Relaxed structures: amorphous Ge29As24S47

A learned potential made each cell by melting and quenching, and set its density. DFT then relaxed only the atoms.

A cell of the glass (As20Ge24S39), relaxed in r2SCAN-D3:
83
Lattice="13.0292 0 0 0 13.0292 0 0 0 13.0292" pbc="T T T"
As 3.603 2.101 0.074
As 11.033 2.187 0.23
S 5.606 5.039 0.201
As 0.159 10.685 0.303
Ge 1.509 3.366 0.428
S 5.958 8.475 0.352
S 7.325 1.446 1.237
As 0.048 1.759 1.59
S 1.714 5.314 1.588
As 4.113 8.223 1.665
S 6.034 11.361 1.8
As 11.825 11.662 2.151
Ge 9.005 2.663 2.381
As 3.606 1.454 2.489
Ge 5.839 0.425 2.56
As 11.604 7.634 2.666
S 4.706 3.4 2.914
As 8.265 8.924 2.876
S 11.651 4.026 3.138
As 5.406 6.723 3.21
As 4.707 10.168 3.181
S 0.784 12.031 3.231
As 9.361 6.679 3.32
Ge 0.601 5.011 3.453
S 9.907 1.077 3.84
Ge 11.335 9.841 3.766
S 0.044 7.017 4.272
As 6.343 8.686 4.382
S 7.565 3.873 4.522
S 9.25 10.185 4.461
S 6.425 0.306 4.723
Ge 11.555 2.339 4.669
Ge 0.358 0.498 4.849
Ge 3.736 4.17 4.77
S 1.583 3.645 4.902
S 3.872 6.377 4.859
S 9.539 6.726 5.549
Ge 6.455 2.299 5.705
S 2.412 0.444 5.78
S 1.585 9.707 6.008
Ge 12.423 10.22 5.985
Ge 9.009 4.636 6.148
S 12.096 12.434 6.419
S 4.587 3.146 6.556
S 4.719 11.039 6.824
As 10.803 3.098 6.908
Ge 2.518 11.509 6.928
As 12.48 4.911 7.329
S 7.617 1.569 7.469
As 5.022 8.939 7.697
S 11.205 9.447 7.671
S 7.667 5.177 7.869
S 7.229 9.107 8.132
Ge 7.508 11.714 8.054
S 0.854 3.677 8.31
Ge 13 0.088 8.645
Ge 7.701 3.239 8.968
S 11.004 5.941 9.009
S 1.94 11.845 8.99
S 9.609 12.228 9.182
S 3.116 5.777 9.306
Ge 11.582 11.082 9.257
As 12.596 7.415 9.73
S 4.312 9.339 9.909
S 9.63 2.853 9.966
S 6.515 11.965 10.239
S 6.072 3.326 10.434
Ge 6.764 9.655 10.546
Ge 1.289 5.902 10.645
Ge 3.981 7.2 10.783
Ge 9.724 4.964 10.945
As 0.421 3.718 11.293
Ge 8.744 12.656 11.374
S 11.747 0.753 11.615
Ge 11.404 10.165 11.621
S 11.65 7.867 11.717
As 6.148 6.749 11.917
S 2.594 0.392 12.044
S 2.213 7.413 12.093
Ge 7.352 3.744 12.316
S 9.37 10.589 12.408
As 11.539 4.519 12.613
Ge 0.511 0.079 12.89

A cell of the glass (As20Ge24S39), relaxed in r2SCAN-D3:
83
Lattice="13.0292 0 0 0 13.0292 0 0 0 13.0292" pbc="T T T"
Ge 11.968 10.643 0.162
S 7.714 10.278 0.361
S 10.552 12.445 0.445
S 8.765 6.904 0.751
As 1.903 8.487 1.033
S 5.428 7.243 1.23
Ge 3.462 10.366 1.48
As 12.527 4.456 1.565
Ge 8.134 4.649 1.665
Ge 1.87 5.105 1.795
S 2.185 12.039 2.286
S 6.066 12.577 2.468
S 2.169 7.124 2.801
As 5.509 10.318 2.914
S 9.18 1.317 3.132
S 5.987 2.879 3.081
S 2.429 3.653 3.36
S 12.817 1.57 3.612
Ge 8.336 12.297 3.733
As 9.592 4.66 3.77
As 11.937 5.47 3.797
Ge 4.55 4.634 3.914
S 8.735 8.781 3.996
Ge 5.451 1.051 4.088
As 12.457 11.239 4.217
Ge 2.797 11.96 4.409
Ge 10.867 1.128 4.548
As 12.026 8.813 4.717
Ge 8.657 6.652 4.804
S 4.407 10.456 4.832
Ge 12.715 3.363 5.041
S 3.475 0.931 5.061
S 6.471 6.722 5.328
S 10.779 12.121 5.498
S 6.914 0.278 5.68
S 1.068 11.595 5.747
As 9.909 9.161 5.931
S 10.92 2.587 6.225
S 4.559 3.864 6.217
S 2.442 8.235 6.404
S 1.405 3.152 6.537
S 9.749 7.023 6.719
Ge 0.297 8.36 6.747
Ge 6.143 5.181 6.904
S 8.061 3.953 7.203
Ge 7.349 1.83 7.297
S 12.92 6.334 7.542
Ge 2.255 6.323 7.879
S 12.572 0.329 8.43
S 8.971 0.747 8.367
Ge 0.648 2.428 8.483
S 12.495 9.746 8.451
S 5.69 1.511 8.748
S 2.874 11.42 8.714
S 5.974 6.059 8.925
S 6.577 11.106 8.9
As 3.699 9.199 9.063
Ge 0.735 11.38 9.158
As 11.674 3.419 9.537
As 8.019 9.431 9.512
Ge 7.2 0.09 9.619
S 2.148 7.846 9.831
Ge 7.564 4.581 9.909
As 2.338 1.996 10.246
As 9.931 10.809 10.245
S 9.265 6.205 10.255
As 11.569 1.066 10.394
As 2.015 4.481 10.759
Ge 4.53 9.346 11.382
S 0.634 11.745 11.414
S 10.924 9.332 11.608
As 12.851 3.955 11.683
Ge 6.933 9.06 11.684
S 7.491 0.504 11.755
As 0.612 0.991 11.806
Ge 8.856 11.79 12.203
Ge 9.966 5.609 12.267
S 3.965 11.199 12.506
As 6.846 6.764 12.555
As 12.297 6.133 12.729
Ge 3.671 7.421 12.731
As 3.381 4.956 12.773
S 9.36 3.603 12.938

A cell of the glass (As20Ge24S39), relaxed in r2SCAN-D3:
83
Lattice="13.0292 0 0 0 13.0292 0 0 0 13.0292" pbc="T T T"
As 6.24 4.618 0.057
As 11.398 1.568 0.381
Ge 12.407 5.778 0.4
Ge 2.633 4.823 0.483
S 2.19 7.034 0.515
Ge 8.118 8.362 0.452
S 9.916 5.057 0.593
S 6.861 0.829 0.811
Ge 10.489 11.167 0.817
S 5.86 8.26 0.946
S 3.371 10.706 1.058
S 8.32 10.704 1.226
S 0.78 3.973 1.321
S 4.56 4.351 1.527
S 3.695 1.027 1.697
S 0.566 12.441 1.85
Ge 4.827 12.05 2.58
Ge 1.781 7.373 2.737
Ge 9.368 5.322 2.773
S 9.695 7.505 3.032
Ge 11.822 11.735 2.986
Ge 2.137 0.396 3.166
S 7.327 4.763 3.513
As 1.445 9.657 3.557
S 3.742 7.468 3.842
S 0.448 5.939 3.924
S 10.5 3.875 4.025
S 1.282 2.168 4.139
S 12.297 9.848 4.116
S 11.022 0.359 4.335
S 3.384 12.177 4.458
S 7.617 1.259 4.661
Ge 8.464 3.32 4.789
As 6.743 7.941 5.145
As 9.154 10.264 5.063
As 9.244 7.769 5.284
Ge 12.841 1.179 5.445
As 2.573 8.51 5.47
As 6.711 10.428 5.607
As 1.106 6.514 5.978
S 12.261 2.927 6.707
S 0.65 12.565 6.661
Ge 7.792 1.388 6.91
As 12.334 7.989 6.944
S 8.361 3.553 7.003
S 10.145 10.698 7.023
S 2.983 3.172 7.341
As 6.321 7.587 7.626
Ge 9.76 12.869 7.83
S 5.888 0.845 7.998
As 6.493 10.03 8.016
S 8.425 6.983 8.171
S 0.903 8.964 8.234
Ge 0.882 3.055 8.288
As 11.469 6.084 8.33
Ge 12.303 12.772 8.449
As 4.355 2.311 8.959
S 5.79 4.054 9.332
As 0.551 5.276 9.347
Ge 8.677 10.118 9.297
Ge 12.866 10.524 9.467
S 8.706 12.351 9.74
As 0.807 1.108 9.795
As 3.301 11.051 10.049
S 10.895 7.158 10.346
Ge 10.87 9.461 10.436
S 10.239 3.743 10.499
Ge 8.357 6.698 10.487
As 4.889 5.311 11.004
S 7.656 8.896 11.038
S 4.285 9.269 10.97
S 1.25 10.786 11.179
S 4.283 12.736 11.225
Ge 12.332 4.336 11.261
S 2.971 4.16 11.387
As 0.321 2.177 11.958
As 7.08 2.313 12.185
S 10.77 12.757 12.299
Ge 7.051 11.93 12.404
Ge 9.517 2.982 12.478
S 11.227 9.336 12.722
Ge 5.219 10.115 12.879
Ge 2.6 12.722 12.889

A cell of the glass (As20Ge24S39), relaxed in r2SCAN-D3:
83
Lattice="13.0292 0 0 0 13.0292 0 0 0 13.0292" pbc="T T T"
Ge 6.177 6.214 0.105
S 4.54 2.533 0.25
S 10.347 9.841 0.369
Ge 12.377 8.971 0.996
S 9.422 2.797 1.189
As 10.021 6.356 1.29
S 2.932 9.776 1.334
As 8.794 8.55 1.433
As 11.341 0.084 1.616
Ge 8.819 0.465 1.56
Ge 0.908 10.808 1.758
Ge 7.138 3.315 1.975
S 1.677 1.119 2.147
Ge 3.59 2.168 2.243
S 6.807 5.638 2.153
S 11.908 7.137 2.216
Ge 11 2.222 2.779
S 12.579 3.79 2.849
S 5.202 0.809 3.049
S 3.628 4.135 3.304
Ge 1.836 12.383 3.703
Ge 11.211 12.191 3.859
S 11.147 9.95 4.071
Ge 7.963 3.448 4.376
As 8.935 5.901 4.452
As 9.03 12.985 4.708
S 5.691 8.326 5.049
S 12.939 12.974 4.993
As 10.022 2.193 5.051
As 13.011 3.627 5.057
Ge 5.138 1.249 5.216
Ge 2.531 3.71 5.199
As 12.498 6.022 5.399
Ge 7.573 7.488 5.866
S 5.902 12.234 5.87
S 3.069 1.615 5.985
S 6.437 2.91 5.993
S 10.388 5.484 6.122
As 11.379 9.414 6.254
S 3.625 5.175 6.582
S 2.44 8.569 6.792
As 8.966 9.663 6.83
Ge 4.661 8.987 6.945
As 9.413 12.151 7.046
As 4.334 11.483 7.303
S 0.092 5.744 7.544
Ge 2.159 6.497 7.607
As 11.767 11.501 7.603
As 6.997 6.439 7.995
S 0.09 2.082 8.303
Ge 7.852 0.789 8.384
S 9.419 2.563 8.459
S 5.612 8.035 8.76
As 9.222 6.96 9.01
S 12.56 8.456 9.111
As 8.944 9.393 9.242
S 5.519 11.502 9.23
Ge 11.278 2.14 9.567
As 11.298 10.2 9.746
S 2.194 12.951 9.663
As 3.584 3.532 9.836
S 2.331 6.394 9.83
S 5.187 1.949 9.995
Ge 1.565 2.044 10.02
Ge 4.275 12.975 10.391
S 2.913 9.651 10.505
Ge 8.887 0.092 10.631
Ge 1.204 8.225 10.607
S 11.088 0.258 10.815
S 11.663 3.666 11.099
Ge 8.523 6.651 11.315
S 7.143 4.885 11.586
S 10.564 6.466 12.135
As 0.227 2.429 12.166
Ge 3.386 4.141 12.251
Ge 2.732 10.786 12.419
As 7.242 8.364 12.53
S 4.444 12.217 12.457
S 7.878 12.89 12.507
S 0.549 7.598 12.594
S 0.733 11.689 12.65
S 3.962 6.217 12.893
S 1.296 4.225 12.988

A cell of the glass (As20Ge24S39), relaxed in r2SCAN-D3:
83
Lattice="13.0292 0 0 0 13.0292 0 0 0 13.0292" pbc="T T T"
Ge 5.693 8.365 0.089
S 5.362 1.99 0.207
Ge 10.409 5.246 0.274
Ge 12.884 11.009 0.315
S 8.102 10.79 0.509
Ge 9.19 8.787 0.625
S 8.256 5.048 0.813
S 3.585 7.66 0.823
S 11.282 12.317 1.295
As 0.769 5.723 1.542
As 0.188 3.261 1.645
As 7.612 7.104 1.637
S 11.138 8.739 1.695
S 4.296 11.958 1.88
Ge 2.065 12.189 1.878
S 1.007 10.231 2.089
Ge 4.9 1.066 2.151
As 11.428 6.092 2.42
S 5.301 4.99 2.604
Ge 3.834 6.689 2.764
S 3.35 2.208 3.248
Ge 9.752 2.236 3.17
S 6.831 1.133 3.252
S 11.757 3.809 3.289
S 1.842 5.918 3.512
Ge 10.685 10.015 3.902
Ge 1.894 0.615 3.973
S 8.411 9.557 4.095
Ge 8.229 7.359 4.199
S 4.605 8.047 4.349
S 8.734 3.846 4.508
S 10.332 0.595 4.799
Ge 6.827 2.78 4.832
As 5.083 4.567 4.819
S 2.714 11.954 5.219
As 10.37 6.525 5.308
S 11.6 8.339 5.264
Ge 6.154 6.757 5.443
As 0.944 2.289 5.688
S 5.948 12.651 6.333
As 3.262 2.49 6.587
Ge 3.809 0.097 6.757
Ge 9.375 0.802 6.793
As 6.921 1.542 7.004
As 12.946 0.693 7.284
S 3.291 6.947 7.383
S 9.256 6.964 7.39
As 3.119 9.317 7.426
S 9.478 11.627 7.41
S 10.943 3.936 7.7
S 5.278 9.656 7.8
Ge 5.734 7.342 7.959
As 10.976 1.799 8.464
S 7.208 4.321 8.64
Ge 9.286 5.131 8.594
S 0.316 6.364 8.595
S 3.039 12.339 8.748
As 2.644 2.906 8.914
As 1.387 0.733 9.309
As 2.366 6.748 9.496
S 0.293 10.006 9.481
Ge 8.879 11.496 9.532
As 2.411 9.279 9.85
S 8.433 9.329 9.843
S 4.551 2.055 9.965
S 7.101 12.716 10.117
Ge 6.417 3.338 10.603
Ge 12.502 6.013 10.602
As 8.269 1.53 10.733
As 10.126 6.19 10.925
S 10.6 12.077 10.873
S 12.992 3.892 11.151
S 5.993 6.912 11.304
Ge 9.958 8.627 11.319
Ge 12.361 9.406 11.409
S 3.353 4.622 12.025
S 0.424 7.499 12.001
Ge 3.298 2.305 12.2
As 5.516 4.997 12.388
As 11.589 3.111 12.775
S 1.347 12.66 12.837
Ge 9.61 12.297 12.902
S 8.481 1.205 12.966

A cell of the glass (As20Ge24S39), relaxed in r2SCAN-D3:
83
Lattice="13.0292 0 0 0 13.0292 0 0 0 13.0292" pbc="T T T"
S 11.366 9.022 0.09
As 0.096 5.585 0.208
Ge 5.716 11.628 0.344
S 12.792 2.045 0.41
Ge 10.501 1.604 0.626
S 6.457 5.351 0.678
Ge 8.717 5.554 0.723
Ge 12.901 12.641 0.762
S 4.052 13.018 0.781
As 9.178 9.099 0.946
S 10.743 12.705 1.683
Ge 5.045 8.62 1.772
S 2.862 9.129 1.857
As 9.76 3.741 2.053
S 6.316 10.437 2.086
S 12.802 6.463 2.243
S 9.06 7.257 2.199
As 0.867 2.967 2.335
Ge 6.645 2.354 2.472
Ge 11.973 4.514 3.074
S 4.5 2.543 3.152
S 0.823 1.065 3.434
S 7.595 0.557 3.474
As 7.947 4.087 3.702
S 5.215 7.922 3.907
Ge 3.296 9.101 4.067
As 4.193 4.577 4.182
S 10.81 1.758 4.597
S 3.268 11.268 4.595
S 2.064 4.001 4.723
Ge 8.568 1.996 4.885
Ge 2.411 1.631 5.056
S 11.559 5.26 5.147
S 1.866 8.038 5.397
Ge 11.497 3.25 6.126
As 5.379 4.299 6.377
S 6.212 11.678 6.448
As 2.41 11.525 6.675
As 0.644 2.316 6.841
Ge 5.059 1.77 6.909
S 8.112 9.064 7.207
S 9.593 12.516 7.247
Ge 8.57 1.519 7.312
As 2.183 9.079 7.366
S 8.809 4.914 7.765
As 3.817 5.548 7.796
S 4.402 8.876 7.816
Ge 4.549 11.15 7.85
Ge 7.879 11.224 7.829
As 10.202 3.171 8.225
Ge 2.25 3.66 8.206
S 12.69 0.92 8.256
As 9.816 8.08 8.336
S 6.784 1.772 8.544
S 3.54 1.912 8.767
As 12.402 9.709 9.218
As 8.353 6.355 9.491
As 12.913 7.332 9.838
S 10.245 9.631 9.911
S 2.065 11.649 9.852
S 1.046 4.165 10.014
As 4.977 5.054 10.012
S 7.516 11.572 9.978
Ge 1.025 0.779 10.227
Ge 5.276 11.978 10.158
S 1.923 7.758 10.711
S 5.064 7.26 10.809
Ge 9.787 1.966 11.182
Ge 2.887 4.522 11.244
As 0.552 10.663 11.193
S 11.064 3.982 11.288
S 12.184 12.47 11.383
Ge 9.682 5.674 11.481
S 7.874 3.164 11.7
S 4.871 10.373 11.74
Ge 4.572 1.164 11.915
As 11.663 7.167 11.961
S 7.971 8.443 12.151
S 3.107 2.774 12.601
As 2.317 6.53 12.59
Ge 6.066 7.371 12.826
Ge 6.67 1.826 12.99
S 7.594 12.791 12.959
